Relaxed surfaces of SiGe3S8 (P-4)

Miller indices refer to the conventional cell with roughly a = 5.5 Å, c = 9.1 Å. A slab's termination, or an adsorbate's site, needn't be the most stable one. Unless it was free, the lattice is the bulk crystal's, which may come from another functional.

A (111) slab (9 Ge, 24 S and 3 Si atoms), relaxed in r2SCAN+rVV10 with the first 15 atoms held:
36
Lattice="7.8142 0 0 3.9071 9.8115 0 0 0 25.393" pbc="T T F"
S 5.912 9.756 10.534
Ge 3.907 1.016 10.948
S 3.945 6.947 11.275
S 7.776 6.86 11.474
Ge 5.861 7.949 11.829
S 5.969 4.147 12.349
S 1.845 4.178 12.279
Si 7.814 5.144 12.74
S 3.954 1.311 13.151
S 7.768 1.271 13.244
Ge 5.861 2.339 13.652
S 5.81 8.237 14.033
S 9.819 8.2 14.118
Ge 3.907 9.272 14.532
S 7.852 5.391 14.859
S 5.837 1.59 7.123
Ge 7.016 3.683 7.555
S 3.916 8.384 7.872
S 5.724 5.764 8.297
Ge 6.541 0.186 8.57
S 9.889 5.67 8.778
Si 4.02 6.552 9.158
S 7.874 2.71 9.502
S 3.827 2.812 9.661
Ge 1.883 3.854 10.076
S 9.643 9.584 10.542
S 3.815 5.191 14.534
Ge 9.875 6.288 15.296
S 5.686 2.644 15.881
S 2.023 2.624 15.999
Si 3.874 3.741 16.08
Ge 2.342 0.579 16.734
S 4.171 9.565 16.722
S 9.959 5.975 17.546
S 7.877 9.445 17.477
S 3.94 4.982 17.841

A (001) slab (12 Ge, 32 S and 4 Si atoms), relaxed in r2SCAN+rVV10:
48
Lattice="7.8142 0 0 0 7.8142 0 0 0 31.9001" pbc="T T F"
Ge 3.441 1.28 7.729
S 1.815 7.454 7.737
S 0.963 3.863 7.916
S 5.52 0.213 7.986
S 6.721 3.845 8.004
Ge 1.664 5.725 9.098
Ge 6.192 1.94 9.161
S 3.714 5.58 10.037
S 4.16 2.025 10.262
S 0.159 1.74 10.442
S 7.732 5.899 10.474
Si 3.846 3.89 11.319
Si 0.026 7.73 11.503
S 2.045 3.796 12.445
S 5.681 3.943 12.411
S 1.887 7.758 12.56
S 5.979 7.77 12.559
Ge 1.982 1.894 13.634
Ge 5.826 5.822 13.625
S 7.75 5.741 14.745
S 3.873 1.867 14.797
S 0.059 1.955 14.756
S 3.945 5.86 14.801
Ge 0.002 3.852 15.908
Ge 3.902 7.772 15.939
S 5.908 3.82 17.05
S 1.915 3.891 17.046
S 5.79 0.017 17.103
S 2.004 7.707 17.09
Ge 5.872 1.939 18.226
Ge 1.943 5.782 18.21
S 0.006 1.786 19.29
S 7.808 5.878 19.285
S 3.991 2.081 19.437
S 3.844 5.718 19.401
Si 7.781 7.738 20.344
Si 3.94 3.917 20.527
S 5.948 0.029 21.37
S 1.789 7.597 21.407
S 2.075 3.598 21.583
S 5.63 4.048 21.808
Ge 1.993 1.565 22.686
Ge 5.778 6.098 22.748
S 3.897 1.036 23.843
S 0.269 2.239 23.86
S 3.917 6.794 23.933
Ge 1.335 4.318 24.115
S 7.513 5.951 24.102

A (111) slab (9 Ge, 24 S and 3 Si atoms), relaxed in r2SCAN+rVV10 with the first 14 atoms held:
36
Lattice="7.8142 0 0 3.9071 9.8115 0 0 0 24.453" pbc="T T F"
S 3.945 6.947 10.335
S 7.776 6.86 10.534
Ge 5.861 7.949 10.888
S 1.845 4.178 11.339
S 5.969 4.147 11.409
Si 7.814 5.144 11.8
S 3.954 1.311 12.211
S 7.768 1.271 12.304
Ge 5.861 2.339 12.712
S 5.81 8.237 13.093
S 9.819 8.2 13.178
Ge 3.907 9.272 13.592
S 7.852 5.391 13.919
S 3.869 5.304 14.118
S 4.768 7.641 6.8
S 5.728 5.746 7.348
S 9.873 5.654 7.833
Ge 7.708 0.818 8.105
Si 3.984 6.403 8.292
S 3.757 2.795 8.648
S 7.649 3.069 8.565
S 9.68 9.761 9.03
Ge 1.836 3.827 9.123
S 6.069 9.732 9.569
Ge 4.102 1.041 9.993
S 2.078 2.441 14.111
Ge 9.778 6.382 14.463
S 5.646 2.647 14.919
Si 3.645 3.42 15.132
S 4.118 9.752 15.823
Ge 2.139 1.101 15.854
S 7.858 9.561 15.944
S 9.497 6.707 16.639
Ge 7.407 7.519 16.583
S 2.983 2.848 17.12
S 5.761 6.587 17.293

A (110) slab (18 Ge, 48 S and 6 Si atoms), relaxed in r2SCAN+rVV10 with the first 36 atoms held:
72
Lattice="9 0 0 0 15.6284 0 0 0 25.6213" pbc="T T F"
S 1.07 3.869 10.749
S 1.07 11.683 10.749
S 5.648 7.768 10.806
S 5.648 15.582 10.806
Ge 2.21 1.954 10.857
S 5.648 3.954 10.908
Ge 6.79 5.861 10.857
Ge 2.21 9.768 10.857
S 5.648 11.768 10.908
Ge 6.79 13.675 10.857
S 1.07 0.038 10.965
S 1.07 7.852 10.965
Si 0 0 12.811
S 7.93 1.845 12.849
S 3.352 2.004 12.764
Ge 4.5 3.907 12.811
S 7.93 5.969 12.772
Si 0 7.814 12.811
S 7.93 9.659 12.849
S 3.352 9.819 12.764
Ge 4.5 11.721 12.811
S 7.93 13.783 12.772
S 3.352 5.81 12.857
S 3.352 13.624 12.857
S 5.648 3.861 14.713
S 1.07 7.776 14.656
S 5.648 11.675 14.713
S 1.07 15.59 14.656
S 5.648 0.046 14.815
Ge 6.79 1.954 14.764
Ge 2.21 5.861 14.764
S 5.648 7.861 14.815
Ge 6.79 9.768 14.764
Ge 2.21 13.675 14.764
S 1.07 3.945 14.873
S 1.07 11.76 14.873
S 6.054 0.698 7.32
S 6.054 8.512 7.32
S 8.867 2.834 7.426
S 8.867 10.648 7.426
S 2.096 5.32 7.547
S 2.096 13.134 7.547
Si 0.518 4.363 8.744
Si 0.518 12.177 8.744
Ge 4.551 0.038 8.842
Ge 4.551 7.852 8.842
S 3.295 1.885 8.927
Ge 7.315 1.867 8.869
S 3.611 5.777 8.901
S 3.295 9.699 8.927
Ge 7.315 9.682 8.869
S 3.611 13.591 8.901
S 7.97 5.87 8.955
S 7.97 13.684 8.955
S 7.89 2.039 16.698
S 8.132 5.777 16.692
S 3.358 5.852 16.68
S 7.89 9.853 16.698
S 8.132 13.591 16.692
S 3.358 13.666 16.68
Ge 2.767 2.001 16.817
Si 0.073 3.822 16.777
Ge 2.767 9.815 16.817
Si 0.073 11.636 16.777
Ge 5.054 7.346 16.899
Ge 5.054 15.16 16.899
S 6.664 6.241 18.108
S 6.664 14.055 18.108
S 4.369 1.159 18.258
S 1.483 3.285 18.289
S 4.369 8.973 18.258
S 1.483 11.099 18.289

A (100) slab (12 Ge, 32 S and 4 Si atoms), relaxed in r2SCAN+rVV10 with the first 16 atoms held:
48
Lattice="9 0 0 0 11.0509 0 0 0 24.8853" pbc="T T F"
Ge 6.79 0 11.097
Ge 4.5 2.763 11.097
Ge 6.79 5.525 11.097
Ge 4.5 8.288 11.097
S 5.648 1.385 12.41
S 5.648 6.91 12.41
S 3.352 4.075 12.475
S 7.93 4.248 12.528
S 3.352 9.601 12.475
S 7.93 9.773 12.528
S 1.07 1.332 12.582
S 1.07 6.857 12.582
Si 0 0 13.86
Ge 2.21 2.763 13.86
Si 0 5.525 13.86
Ge 2.21 8.288 13.86
S 0.615 8.388 6.761
S 7.578 3.933 6.953
S 3.008 4.211 7.117
S 1.207 1.11 7.155
S 1.593 5.719 7.217
S 8.03 9.594 7.227
Si 8.784 4.799 8.238
Ge 2.11 2.661 8.48
Si 0.085 10.961 8.495
Ge 1.406 7.832 8.853
S 8.077 6.572 9.42
S 7.745 1.217 9.507
S 3.552 1.424 9.62
S 3.33 6.997 9.65
S 0.837 3.801 9.838
S 5.628 4.175 9.786
S 5.662 9.624 9.799
S 1.182 9.795 9.905
S 1.082 4.192 15.142
S 1.085 9.715 15.143
S 7.93 1.189 15.226
S 7.919 6.716 15.217
S 3.285 1.421 15.323
S 3.297 6.939 15.306
S 5.482 4.359 15.358
S 5.478 9.89 15.359
Ge 4.977 2.486 16.183
Ge 4.98 8.014 16.179
Ge 7.159 5.223 16.881
Ge 7.158 10.747 16.884
S 5.813 1.488 17.863
S 5.811 7.013 17.86

A (101) slab (9 Ge, 24 S and 3 Si atoms), relaxed in r2SCAN+rVV10 with the first 14 atoms held:
36
Lattice="5.5255 0 0 0 10.5609 0 0 0 27.9463" pbc="T T F"
S 4.075 6.911 11.579
S 1.278 1.673 11.659
S 4.194 3.468 12.825
S 1.385 8.833 12.836
Si 0 1.888 13.354
Ge 2.763 7.168 13.354
S 4.248 0.279 13.929
S 1.45 5.469 13.928
Ge 2.763 3.771 14.51
Ge 0 9.12 14.552
S 1.332 2.131 15.002
S 4.141 7.46 15.073
S 4.075 4.02 16.287
S 1.278 9.343 16.368
S 0.658 3.708 7.016
S 1.366 1.942 8.043
S 4.233 6.282 8.075
Si 5.425 4.656 8.747
S 1.602 8.331 9.063
Ge 2.454 10.38 9.33
S 4.063 3.271 9.639
Ge 5.499 1.619 9.802
Ge 2.804 6.624 9.766
S 4.559 10.142 9.956
S 1.318 5.039 10.311
S 4.197 0.586 17.533
S 1.798 6.139 17.915
Ge 2.724 4.1 18.104
Si 0.02 9.583 18.083
S 1.266 2.472 18.189
Ge 5.217 5.892 18.544
S 4.359 7.968 18.743
Ge 2.646 0.982 19.109
S 1.354 9.852 19.734
S 4.095 3.754 19.886
S 3.36 2.036 20.916

A (120) slab (15 Ge, 40 S and 5 Si atoms), relaxed in r2SCAN+rVV10 with the first 20 atoms held:
60
Lattice="9 0 0 0 12.3553 0 0 0 26.1616" pbc="T T F"
Ge 4.5 1.236 11.241
Ge 2.21 7.413 11.241
S 7.93 5.489 11.768
S 5.648 11.771 11.798
S 3.352 5.62 11.892
S 1.07 11.647 11.929
Ge 6.79 3.707 12.476
Si 0 9.884 12.476
S 1.07 8.122 13.024
S 3.352 1.793 13.06
S 7.93 1.924 13.185
S 5.648 7.997 13.154
Ge 2.21 0 13.712
Ge 4.5 6.178 13.712
S 7.93 10.432 14.239
S 5.648 4.358 14.269
S 1.07 4.234 14.4
S 3.352 10.562 14.363
Si 0 2.471 14.947
Ge 6.79 8.649 14.947
S 4.83 7.249 7.018
S 1.22 1.967 7.084
S 0.814 10.73 7.365
Si 0.401 0.185 7.94
S 3.657 4.424 7.856
S 7.54 4.521 8.21
S 5.738 10.412 8.235
Ge 5.564 5.635 8.431
Ge 2.472 2.761 8.793
Ge 4.812 8.489 8.901
S 7.868 0.742 9.286
S 3.399 0.81 9.376
S 0.964 6.749 9.443
Si 8.851 5 9.899
Ge 6.846 11.21 9.99
S 5.9 7.011 10.129
S 3.128 9.189 10.21
S 1.071 3.324 10.453
S 8.036 9.443 10.638
S 5.638 3.062 10.707
S 7.912 6.755 15.41
S 1.081 0.739 15.534
S 3.328 6.769 15.491
S 5.723 0.407 15.886
Ge 2.332 4.911 16.137
Ge 4.357 11.028 16.325
S 7.878 2.847 16.786
S 5.631 9.218 16.766
S 3.617 3.204 16.86
S 0.844 8.927 16.987
Si 8.839 7.109 17.285
Ge 7.01 0.852 17.669
Ge 5.6 3.763 17.719
S 1.095 5.461 17.887
S 5.712 6 17.933
S 3.125 11.483 18.082
Ge 1.186 10.322 18.821
S 8.263 11.906 18.828
S 7.351 6.726 18.912
S 5.924 2.18 19.202

A (112) slab (12 Ge, 32 S and 4 Si atoms), relaxed in r2SCAN+rVV10 with the first 15 atoms held:
48
Lattice="7.8142 0 0 0 11.919 0 0 0 25.7582" pbc="T T F"
Ge 1.954 1.285 10.714
Si 3.907 4.234 10.688
Ge 3.907 10.194 10.688
S 3.945 3.833 12.783
S 1.845 0.89 12.908
S 7.776 3.691 12.946
S 5.912 6.735 12.921
S 1.903 6.796 12.851
S 3.954 9.813 12.877
S 5.969 0.84 12.965
S 7.768 9.747 12.954
Si 0 1.673 13.638
Ge 5.861 4.622 13.612
Ge 0 7.632 13.638
Ge 5.861 10.642 13.664
S 0.359 0.195 6.061
S 2.955 2.091 6.745
S 3.592 4.041 6.787
S 7.577 3.793 6.878
S 7.765 9.04 7.192
S 5.554 6.549 7.272
Ge 0.771 1.85 7.426
Ge 6.759 11.053 7.6
Ge 5.613 4.341 7.816
Si 6.695 7.838 8.552
S 0.146 0.845 9.451
S 0.048 6.409 9.677
S 5.729 3.536 9.892
S 2.009 9.345 9.938
S 3.871 0.373 9.955
S 5.889 9.229 10.05
S 2.055 3.427 10.068
S 3.778 6.281 10.076
Ge 1.857 7.247 10.665
S 2.05 10.264 15.438
S 0.003 1.344 15.708
S 5.578 4.175 15.8
S 5.672 10.21 15.843
S 0.091 7.259 15.859
S 3.918 7.252 15.954
Ge 3.617 5.117 16.053
S 3.806 1.146 16.155
Ge 1.95 8.307 16.44
Si 3.762 10.996 16.451
S 1.838 4.176 16.606
Ge 1.796 1.773 17.189
S 3.733 10.081 18.45
S 1.997 8.945 18.579
